Relaxed structures from a DFT study of Bi(OtBu)3 adsorbed on hydroxylated α-Al2O3(0001), with 15.3 bridging OH per nm²

They can include metastable forms and reference structures, such as a clean host or a free molecule. Learned potentials proposed many of the starting structures, and made any amorphous part.

The free adsorbate (BiC12H27O3), relaxed in r2SCAN+rVV10:
43
BiC12H27O3
Bi 0.287 -0.299 -1.552
C 1.945 3.531 -0.576
C 1.786 2.064 -0.187
C 3.002 1.264 -0.65
C 1.601 1.923 1.321
O 0.59 1.617 -0.842
H 1.052 4.087 -0.288
H 2.808 3.974 -0.077
H 2.075 3.625 -1.655
H 3.919 1.655 -0.206
H 2.913 0.217 -0.343
H 3.106 1.319 -1.737
H 2.477 2.293 1.858
H 0.731 2.499 1.642
H 1.438 0.876 1.58
C 2.101 -3.015 -0.031
C 0.768 -2.534 0.542
C 0.746 -2.728 2.055
C -0.394 -3.293 -0.099
O 0.63 -1.128 0.335
H 2.133 -2.871 -1.116
H 2.923 -2.452 0.415
H 2.261 -4.077 0.165
H 1.554 -2.158 2.515
H 0.866 -3.781 2.318
H -0.201 -2.369 2.462
H -1.345 -2.893 0.253
H -0.347 -4.357 0.139
H -0.373 -3.202 -1.19
C -4.025 -0.127 -0.895
C -2.665 0.539 -0.708
C -2.702 1.98 -1.21
C -2.246 0.488 0.757
O -1.763 -0.221 -1.53
H -4.305 -0.118 -1.949
H -4.792 0.401 -0.324
H -3.987 -1.163 -0.555
H -2.978 1.998 -2.266
H -1.722 2.443 -1.092
H -3.437 2.564 -0.651
H -1.269 0.951 0.895
H -2.187 -0.545 1.102
H -2.972 1.022 1.375
